Relaxed structures from a DFT study of Ti at the coincidence interface of Ru(0001) with bcc Ta(110)

They can include metastable forms and reference structures, such as a clean host or a free molecule. Learned potentials proposed many of the starting structures, and made any amorphous part.

A periodic cell (Ru83Ta40Ti), relaxed in r2SCAN with the first 22 atoms held:
124
Lattice="-4.0563 7.0257 0 -6.7605 -7.0257 0 -0.5443 -0.341 24.4468" pbc="T T T"
Ta -5.84 -5.061 20.402
Ta -8.843 -3.606 20.443
Ta -6.482 -2.196 20.449
Ta -9.472 -0.865 20.43
Ta -4.063 -0.865 20.43
Ta -7.08 0.648 20.432
Ta -1.671 0.648 20.432
Ta -4.488 1.965 20.402
Ta -7.491 3.42 20.443
Ta -5.131 4.83 20.449
Ru -6.695 -4.581 22.696
Ru -5.197 -2.349 22.712
Ru -7.977 -2.241 22.729
Ru -2.569 -2.241 22.729
Ru -9.255 0.135 22.736
Ru -3.846 0.135 22.736
Ru -7.994 2.344 22.735
Ru -2.585 2.344 22.735
Ru -5.344 2.445 22.696
Ru -3.846 4.677 22.712
Ru -6.494 -0.021 22.759
Ru -1.085 -0.021 22.759
Ru -6.044 -5.84 0.426
Ru -7.428 -3.498 0.42
Ru -4.716 -3.522 0.414
Ru -8.761 -1.154 0.418
Ru -6.044 -1.186 0.424
Ru -3.354 -1.153 0.419
Ru -7.377 1.165 0.443
Ru -4.693 1.186 0.426
Ru -1.968 1.165 0.442
Ru -6.076 3.527 0.42
Ru -3.364 3.503 0.413
Ru -4.691 5.839 0.425
Ru -6.059 -4.281 2.53
Ru -4.695 -1.954 2.525
Ru -7.406 -1.947 2.533
Ru -1.999 -1.947 2.526
Ru -8.751 0.396 2.528
Ru -6.045 0.387 2.532
Ru -3.344 0.396 2.528
Ru -0.636 0.387 2.529
Ru -7.41 2.736 2.527
Ru -4.709 2.745 2.53
Ru -2.002 2.735 2.526
Ru -3.343 5.071 2.523
Ru -6.056 -5.848 4.661
Ru -7.41 -3.511 4.674
Ru -4.706 -3.507 4.681
Ru -8.761 -1.165 4.67
Ru -6.052 -1.165 4.671
Ru -3.35 -1.166 4.669
Ru -7.408 1.177 4.672
Ru -4.702 1.18 4.667
Ru -2.002 1.173 4.667
Ru -6.058 3.516 4.678
Ru -3.354 3.518 4.675
Ru -4.703 5.86 4.667
Ru -6.045 -4.288 6.806
Ru -4.696 -1.951 6.81
Ru -1.991 -1.952 6.81
Ru -7.4 -1.95 6.816
Ru -8.759 0.403 6.799
Ru -6.069 0.412 6.8
Ru -3.358 0.392 6.814
Ru -0.656 0.404 6.807
Ru -7.417 2.741 6.835
Ru -4.7 2.739 6.827
Ru -2.014 2.743 6.808
Ru -3.355 5.074 6.806
Ru -6.07 -5.854 8.91
Ru -7.411 -3.526 8.911
Ru -4.726 -3.484 8.947
Ru -8.746 -1.169 8.873
Ru -3.324 -1.178 8.902
Ru -6.046 -1.146 8.904
Ru -7.442 1.173 8.942
Ru -4.719 1.167 8.923
Ru -2.031 1.195 8.921
Ru -6.056 3.508 8.931
Ru -3.352 3.542 8.938
Ru -4.703 5.872 8.913
Ti -7.227 -2.051 10.972
Ru -0.728 0.471 11.042
Ru -5.99 -4.39 11.113
Ru -4.616 -1.883 11.084
Ru -8.827 0.321 11.056
Ru -3.409 0.358 11.062
Ru -6.136 0.479 11.092
Ru -4.669 2.676 11.071
Ru -7.453 2.777 11.08
Ru -2.045 2.797 11.112
Ru -5.935 5.005 11.073
Ru -3.317 5.151 11.052
Ta -7.385 -4.319 13.361
Ta -4.968 -2.967 13.37
Ta -8.027 -1.466 13.419
Ta -2.616 -1.456 13.385
Ta -5.442 -0.169 13.388
Ta -10.845 -0.147 13.364
Ta -8.406 1.308 13.379
Ta -3.027 1.328 13.381
Ta -6.033 2.718 13.352
Ta -3.628 4.074 13.362
Ta -5.905 -5.007 15.731
Ta -8.872 -3.638 15.74
Ta -6.465 -2.213 15.748
Ta -9.422 -0.811 15.712
Ta -4.025 -0.806 15.737
Ta -1.566 0.585 15.743
Ta -4.561 2.021 15.735
Ta -7.515 3.402 15.733
Ta -5.111 4.817 15.74
Ta -6.969 0.589 15.755
Ta -7.383 -4.33 18.056
Ta -4.979 -2.905 18.072
Ta -7.94 -1.529 18.071
Ta -2.529 -1.523 18.074
Ta -10.927 -0.1 18.066
Ta -5.523 -0.097 18.073
Ta -8.479 1.304 18.077
Ta -3.07 1.305 18.072
Ta -6.034 2.7 18.053
Ta -3.628 4.12 18.074

A slab (Ru83Ta40Ti), relaxed in r2SCAN with the first 22 atoms held:
124
Lattice="-4.0563 7.0257 0 -6.7605 -7.0257 0 0 0 34.99" pbc="T T F"
Ta -5.84 -5.061 13.443
Ta -4.488 1.965 13.443
Ta -6.482 -2.196 13.49
Ta -9.472 -0.865 13.47
Ta -4.063 -0.865 13.47
Ta -7.08 0.648 13.472
Ta -1.671 0.648 13.472
Ta -7.491 3.42 13.483
Ta -2.083 3.42 13.483
Ta -5.131 4.83 13.49
Ru -6.695 -4.581 15.737
Ru -5.344 2.445 15.737
Ru -5.197 -2.349 15.753
Ru -7.977 -2.241 15.77
Ru -2.569 -2.241 15.77
Ru -6.494 -0.021 15.8
Ru -1.085 -0.021 15.8
Ru -9.255 0.135 15.776
Ru -3.846 0.135 15.776
Ru -7.994 2.344 15.776
Ru -2.585 2.344 15.776
Ru -3.846 4.677 15.753
Ta -7.412 -4.319 6.498
Ta -4.973 -2.915 6.498
Ta -7.949 -1.506 6.503
Ta -2.54 -1.505 6.503
Ta -5.511 -0.104 6.498
Ta -0.103 -0.104 6.498
Ta -8.49 1.303 6.501
Ta -3.082 1.303 6.501
Ta -6.059 2.707 6.498
Ta -3.621 4.111 6.498
Ta -5.919 -5.018 8.764
Ta -3.484 -3.614 8.758
Ta -6.462 -2.211 8.764
Ta -9.44 -0.806 8.763
Ta -4.032 -0.806 8.764
Ta -7.002 0.597 8.764
Ta -1.594 0.597 8.764
Ta -4.567 2.008 8.764
Ta -2.132 3.411 8.758
Ta -5.11 4.815 8.764
Ta -7.392 -4.326 11.09
Ta -4.984 -2.902 11.106
Ta -7.943 -1.519 11.108
Ta -2.534 -1.518 11.108
Ta -5.527 -0.098 11.107
Ta -0.119 -0.098 11.107
Ta -8.488 1.304 11.11
Ta -3.08 1.305 11.11
Ta -6.04 2.7 11.089
Ta -3.631 4.124 11.106
Ru -6.588 -6.182 17.915
Ru -5.258 -3.865 17.905
Ru -7.971 -3.841 17.913
Ru -9.305 -1.495 17.91
Ru -6.587 -1.53 17.916
Ru -3.896 -1.495 17.91
Ru -7.918 0.821 17.933
Ru -5.236 0.846 17.914
Ru -2.51 0.822 17.933
Ru -6.618 3.184 17.911
Ru -3.908 3.159 17.902
Ru -5.235 5.496 17.915
Ru -6.603 -4.625 20.02
Ru -7.951 -2.288 20.016
Ru -5.239 -2.296 20.013
Ru -2.541 -2.288 20.017
Ru -6.588 0.045 20.026
Ru -1.18 0.044 20.027
Ru -9.296 0.054 20.022
Ru -3.886 0.054 20.021
Ru -7.951 2.392 20.019
Ru -5.251 2.403 20.036
Ru -2.544 2.391 20.019
Ru -3.888 4.73 20.015
Ru -6.596 -6.193 22.158
Ru -7.948 -3.853 22.159
Ru -5.246 -3.851 22.159
Ru -9.301 -1.506 22.158
Ru -6.596 -1.513 22.155
Ru -3.892 -1.508 22.154
Ru -7.947 0.832 22.163
Ru -5.242 0.834 22.154
Ru -2.538 0.831 22.166
Ru -6.597 3.174 22.16
Ru -3.894 3.174 22.161
Ru -5.241 5.515 22.165
Ru -6.598 -4.633 24.302
Ru -7.952 -2.292 24.301
Ru -5.241 -2.288 24.301
Ru -2.535 -2.287 24.293
Ru -1.191 0.049 24.315
Ru -9.299 0.054 24.307
Ru -6.601 0.056 24.29
Ru -3.888 0.054 24.292
Ru -7.948 2.39 24.294
Ru -5.245 2.394 24.323
Ru -2.54 2.39 24.297
Ru -3.895 4.74 24.296
Ru -6.599 -6.195 26.441
Ru -7.947 -3.852 26.432
Ru -5.248 -3.852 26.427
Ru -9.298 -1.505 26.437
Ru -6.598 -1.509 26.425
Ru -3.892 -1.508 26.43
Ru -7.944 0.839 26.447
Ru -5.245 0.845 26.437
Ru -6.588 3.168 26.439
Ru -3.902 3.169 26.444
Ru -2.546 0.838 26.454
Ru -5.245 5.505 26.458
Ru -6.598 -4.638 28.485
Ru -7.958 -2.284 28.474
Ru -5.235 -2.281 28.464
Ru -2.571 -2.254 28.49
Ru -9.296 0.047 28.494
Ru -6.63 0.022 28.481
Ru -3.86 0.017 28.489
Ru -1.203 0.04 28.503
Ru -7.994 2.389 28.484
Ru -2.492 2.397 28.489
Ru -3.865 4.768 28.488
Ti -5.246 2.39 28.585

A slab (Ru83Ta40Ti), relaxed in r2SCAN with the first 22 atoms held:
124
Lattice="-4.0563 7.0257 0 -6.7605 -7.0257 0 0 0 34.99" pbc="T T F"
Ta -5.84 -5.061 13.443
Ta -4.488 1.965 13.443
Ta -6.482 -2.196 13.49
Ta -9.472 -0.865 13.47
Ta -4.063 -0.865 13.47
Ta -7.08 0.648 13.472
Ta -1.671 0.648 13.472
Ta -7.491 3.42 13.483
Ta -2.083 3.42 13.483
Ta -5.131 4.83 13.49
Ru -6.695 -4.581 15.737
Ru -5.344 2.445 15.737
Ru -5.197 -2.349 15.753
Ru -7.977 -2.241 15.77
Ru -2.569 -2.241 15.77
Ru -6.494 -0.021 15.8
Ru -1.085 -0.021 15.8
Ru -9.255 0.135 15.776
Ru -3.846 0.135 15.776
Ru -7.994 2.344 15.776
Ru -2.585 2.344 15.776
Ru -3.846 4.677 15.753
Ta -7.412 -4.319 6.498
Ta -4.973 -2.914 6.498
Ta -7.949 -1.505 6.504
Ta -2.54 -1.505 6.503
Ta -5.511 -0.103 6.498
Ta -0.103 -0.103 6.498
Ta -8.49 1.303 6.501
Ta -3.081 1.303 6.501
Ta -6.059 2.707 6.498
Ta -3.621 4.111 6.498
Ta -5.918 -5.017 8.764
Ta -3.484 -3.614 8.759
Ta -6.462 -2.211 8.764
Ta -9.44 -0.805 8.764
Ta -4.031 -0.806 8.764
Ta -7.001 0.598 8.764
Ta -1.593 0.598 8.764
Ta -4.566 2.008 8.764
Ta -2.132 3.412 8.758
Ta -5.109 4.815 8.764
Ta -7.392 -4.325 11.089
Ta -4.983 -2.902 11.106
Ta -7.942 -1.518 11.108
Ta -2.534 -1.518 11.108
Ta -5.527 -0.098 11.108
Ta -0.119 -0.097 11.108
Ta -8.488 1.305 11.111
Ta -3.08 1.305 11.11
Ta -6.039 2.701 11.089
Ta -3.631 4.124 11.106
Ru -6.587 -6.182 17.915
Ru -5.258 -3.865 17.902
Ru -7.97 -3.842 17.912
Ru -9.303 -1.497 17.916
Ru -6.586 -1.53 17.913
Ru -3.895 -1.495 17.912
Ru -7.916 0.82 17.931
Ru -5.235 0.844 17.918
Ru -2.508 0.822 17.936
Ru -6.617 3.185 17.912
Ru -3.905 3.16 17.904
Ru -5.233 5.496 17.914
Ru -6.602 -4.623 20.017
Ru -7.951 -2.288 20.022
Ru -5.236 -2.295 20.013
Ru -2.543 -2.289 20.015
Ru -6.587 0.045 20.033
Ru -1.176 0.045 20.034
Ru -9.294 0.052 20.026
Ru -3.886 0.054 20.024
Ru -7.949 2.394 20.017
Ru -5.251 2.401 20.02
Ru -2.541 2.394 20.027
Ru -3.885 4.732 20.02
Ru -6.595 -6.188 22.15
Ru -7.948 -3.856 22.156
Ru -5.243 -3.85 22.157
Ru -9.299 -1.507 22.187
Ru -6.588 -1.508 22.15
Ru -3.891 -1.507 22.159
Ru -7.941 0.835 22.151
Ru -5.241 0.833 22.158
Ru -2.537 0.833 22.162
Ru -6.595 3.176 22.16
Ru -3.89 3.17 22.156
Ru -5.246 5.518 22.151
Ru -6.594 -4.63 24.307
Ru -7.937 -2.289 24.286
Ru -5.243 -2.29 24.306
Ru -2.536 -2.287 24.305
Ru -6.601 0.049 24.304
Ru -1.176 0.047 24.308
Ru -9.297 0.06 24.285
Ru -3.891 0.053 24.307
Ru -7.948 2.397 24.309
Ru -5.242 2.397 24.307
Ru -2.537 2.408 24.308
Ru -3.898 4.736 24.282
Ru -5.245 -3.851 26.447
Ru -6.577 -1.494 26.45
Ru -3.891 -1.511 26.447
Ru -7.931 0.841 26.45
Ru -5.247 0.835 26.438
Ru -2.536 0.836 26.434
Ru -6.596 3.176 26.447
Ru -3.891 3.166 26.443
Ru -5.258 5.522 26.448
Ru -6.607 -6.183 26.451
Ru -7.946 -3.863 26.45
Ti -9.299 -1.507 26.504
Ru -6.602 -4.633 28.488
Ru -7.938 -2.289 28.5
Ru -5.238 -2.279 28.491
Ru -2.543 -2.283 28.488
Ru -9.299 0.062 28.501
Ru -6.59 0.055 28.485
Ru -3.889 0.057 28.486
Ru -1.199 0.051 28.481
Ru -7.939 2.396 28.492
Ru -5.242 2.388 28.485
Ru -2.543 2.389 28.478
Ru -3.902 4.733 28.502

A slab (Ru84Ta40Ti), relaxed in r2SCAN with the first 22 atoms held:
125
Lattice="-4.0563 7.0257 0 -6.7605 -7.0257 0 0 0 34.99" pbc="T T F"
Ta -5.84 -5.061 13.443
Ta -4.488 1.965 13.443
Ta -6.482 -2.196 13.49
Ta -9.472 -0.865 13.47
Ta -4.063 -0.865 13.47
Ta -7.08 0.648 13.472
Ta -1.671 0.648 13.472
Ta -7.491 3.42 13.483
Ta -2.083 3.42 13.483
Ta -5.131 4.83 13.49
Ru -6.695 -4.581 15.737
Ru -5.344 2.445 15.737
Ru -5.197 -2.349 15.753
Ru -7.977 -2.241 15.77
Ru -2.569 -2.241 15.77
Ru -6.494 -0.021 15.8
Ru -1.085 -0.021 15.8
Ru -9.255 0.135 15.776
Ru -3.846 0.135 15.776
Ru -7.994 2.344 15.776
Ru -2.585 2.344 15.776
Ru -3.846 4.677 15.753
Ti -5.916 -5.019 4.598
Ta -7.95 -1.506 6.446
Ta -7.463 -4.305 6.548
Ta -4.988 -2.912 6.46
Ta -2.54 -1.505 6.453
Ta -5.519 -0.061 6.458
Ta -3.094 1.247 6.471
Ta -6.047 2.765 6.466
Ta -3.616 4.069 6.458
Ta -4.146 6.924 6.461
Ta -8.437 1.289 6.555
Ta -4.038 -0.806 8.742
Ta -5.103 4.815 8.743
Ta -5.919 -5.017 8.822
Ta -3.48 -3.596 8.761
Ta -6.459 -2.197 8.76
Ta -9.442 -0.82 8.76
Ta -6.997 0.6 8.781
Ta -1.599 0.58 8.766
Ta -4.567 2.007 8.756
Ta -2.138 3.409 8.775
Ta -7.392 -4.327 11.098
Ta -4.984 -2.9 11.11
Ta -7.944 -1.518 11.112
Ta -2.534 -1.519 11.097
Ta -5.523 -0.101 11.105
Ta -0.118 -0.099 11.11
Ta -8.489 1.309 11.12
Ta -3.083 1.31 11.11
Ta -6.037 2.695 11.089
Ta -3.639 4.128 11.106
Ru -6.587 -6.182 17.916
Ru -5.257 -3.866 17.904
Ru -7.969 -3.842 17.912
Ru -9.303 -1.496 17.911
Ru -6.586 -1.531 17.915
Ru -3.895 -1.496 17.91
Ru -7.917 0.82 17.934
Ru -5.235 0.844 17.915
Ru -2.508 0.821 17.933
Ru -6.617 3.184 17.912
Ru -3.905 3.16 17.904
Ru -5.234 5.495 17.916
Ru -6.601 -4.625 20.021
Ru -7.949 -2.29 20.017
Ru -5.237 -2.296 20.015
Ru -2.541 -2.289 20.017
Ru -6.585 0.044 20.026
Ru -1.177 0.044 20.026
Ru -9.294 0.053 20.022
Ru -3.886 0.053 20.022
Ru -7.949 2.392 20.019
Ru -5.249 2.401 20.021
Ru -2.541 2.392 20.019
Ru -3.885 4.73 20.015
Ru -6.592 -6.193 22.156
Ru -7.947 -3.853 22.162
Ru -5.243 -3.852 22.161
Ru -9.299 -1.509 22.158
Ru -6.592 -1.512 22.156
Ru -3.89 -1.509 22.158
Ru -7.945 0.831 22.157
Ru -5.24 0.833 22.156
Ru -2.536 0.831 22.157
Ru -6.594 3.172 22.162
Ru -3.89 3.174 22.161
Ru -5.24 5.514 22.156
Ru -6.594 -4.632 24.305
Ru -7.945 -2.29 24.304
Ru -5.241 -2.289 24.303
Ru -2.537 -2.29 24.304
Ru -9.297 0.051 24.304
Ru -6.593 0.052 24.304
Ru -3.888 0.051 24.304
Ru -1.185 0.052 24.304
Ru -7.946 2.394 24.304
Ru -5.242 2.394 24.305
Ru -2.537 2.394 24.304
Ru -3.889 4.736 24.303
Ru -6.594 -6.193 26.437
Ru -7.946 -3.852 26.439
Ru -5.242 -3.852 26.437
Ru -9.298 -1.509 26.439
Ru -6.593 -1.51 26.439
Ru -3.889 -1.509 26.439
Ru -7.946 0.832 26.439
Ru -5.242 0.833 26.437
Ru -2.538 0.832 26.439
Ru -6.594 3.174 26.439
Ru -3.889 3.174 26.437
Ru -5.241 5.516 26.439
Ru -6.594 -4.632 28.482
Ru -7.946 -2.29 28.483
Ru -5.242 -2.29 28.482
Ru -2.538 -2.29 28.483
Ru -9.3 0.051 28.482
Ru -6.595 0.05 28.482
Ru -3.892 0.051 28.483
Ru -1.186 0.05 28.482
Ru -7.946 2.393 28.482
Ru -5.242 2.394 28.482
Ru -2.538 2.393 28.482
Ru -3.89 4.736 28.482

A slab (Ru84Ta40Ti, net moment 1.9 μB), relaxed in r2SCAN with the first 22 atoms held:
125
Lattice="-4.0563 7.0257 0 -6.7605 -7.0257 0 0 0 34.99" pbc="T T F"
Ta -5.84 -5.061 13.443
Ta -4.488 1.965 13.443
Ta -6.482 -2.196 13.49
Ta -9.472 -0.865 13.47
Ta -4.063 -0.865 13.47
Ta -7.08 0.648 13.472
Ta -1.671 0.648 13.472
Ta -7.491 3.42 13.483
Ta -2.083 3.42 13.483
Ta -5.131 4.83 13.49
Ru -6.695 -4.581 15.737
Ru -5.344 2.445 15.737
Ru -5.197 -2.349 15.753
Ru -7.977 -2.241 15.77
Ru -2.569 -2.241 15.77
Ru -6.494 -0.021 15.8
Ru -1.085 -0.021 15.8
Ru -9.255 0.135 15.776
Ru -3.846 0.135 15.776
Ru -7.994 2.344 15.776
Ru -2.585 2.344 15.776
Ru -3.846 4.677 15.753
Ti -5.902 -5.002 4.505
Ta -7.453 -4.307 6.545
Ta -4.98 -2.904 6.452
Ta -7.947 -1.509 6.452
Ta -2.537 -1.504 6.458
Ta -5.518 -0.066 6.467
Ta -3.091 1.263 6.476
Ta -6.051 2.749 6.47
Ta -3.616 4.076 6.468
Ta -4.149 6.917 6.45
Ta -8.447 1.288 6.554
Ta -4.032 -0.806 8.746
Ta -5.108 4.815 8.747
Ta -5.919 -5.018 8.809
Ta -3.479 -3.606 8.758
Ta -6.461 -2.204 8.761
Ta -9.44 -0.813 8.76
Ta -6.985 0.591 8.794
Ta -1.598 0.589 8.764
Ta -4.566 2.008 8.762
Ta -2.149 3.417 8.786
Ta -7.391 -4.327 11.095
Ta -4.982 -2.901 11.108
Ta -7.943 -1.518 11.107
Ta -2.534 -1.519 11.099
Ta -5.522 -0.101 11.107
Ta -0.119 -0.098 11.109
Ta -8.489 1.307 11.117
Ta -3.081 1.307 11.11
Ta -6.038 2.698 11.089
Ta -3.637 4.128 11.106
Ru -6.587 -6.182 17.916
Ru -5.257 -3.866 17.904
Ru -7.969 -3.842 17.913
Ru -9.303 -1.496 17.911
Ru -6.586 -1.53 17.916
Ru -3.895 -1.496 17.91
Ru -7.917 0.82 17.934
Ru -5.235 0.844 17.916
Ru -2.508 0.821 17.933
Ru -6.617 3.184 17.913
Ru -3.905 3.16 17.904
Ru -5.234 5.495 17.916
Ru -6.601 -4.624 20.022
Ru -7.949 -2.289 20.017
Ru -5.237 -2.296 20.016
Ru -2.54 -2.289 20.018
Ru -6.585 0.045 20.026
Ru -1.176 0.045 20.026
Ru -9.294 0.053 20.022
Ru -3.885 0.053 20.022
Ru -7.949 2.392 20.02
Ru -5.249 2.401 20.022
Ru -2.541 2.392 20.02
Ru -3.885 4.73 20.016
Ru -6.592 -6.193 22.156
Ru -7.946 -3.853 22.162
Ru -5.242 -3.851 22.162
Ru -9.298 -1.509 22.159
Ru -6.592 -1.511 22.156
Ru -3.89 -1.509 22.159
Ru -7.944 0.831 22.158
Ru -5.24 0.833 22.157
Ru -2.536 0.831 22.158
Ru -6.594 3.173 22.162
Ru -3.89 3.174 22.162
Ru -5.24 5.514 22.156
Ru -6.593 -4.632 24.306
Ru -7.945 -2.29 24.304
Ru -5.24 -2.289 24.304
Ru -2.536 -2.29 24.304
Ru -9.296 0.052 24.305
Ru -6.593 0.052 24.305
Ru -3.888 0.052 24.305
Ru -1.185 0.052 24.305
Ru -7.945 2.394 24.305
Ru -5.241 2.394 24.306
Ru -2.537 2.394 24.305
Ru -3.888 4.737 24.304
Ru -6.594 -6.193 26.437
Ru -7.946 -3.851 26.439
Ru -5.241 -3.852 26.438
Ru -9.297 -1.509 26.44
Ru -6.593 -1.51 26.44
Ru -3.889 -1.509 26.44
Ru -7.945 0.832 26.44
Ru -5.242 0.833 26.437
Ru -2.537 0.832 26.44
Ru -6.594 3.174 26.439
Ru -3.889 3.174 26.438
Ru -5.241 5.516 26.44
Ru -6.593 -4.632 28.482
Ru -7.946 -2.29 28.483
Ru -5.242 -2.29 28.483
Ru -2.537 -2.29 28.483
Ru -9.3 0.051 28.483
Ru -6.594 0.05 28.483
Ru -3.891 0.051 28.483
Ru -1.186 0.051 28.483
Ru -7.946 2.393 28.483
Ru -5.241 2.394 28.482
Ru -2.537 2.393 28.483
Ru -3.89 4.736 28.483
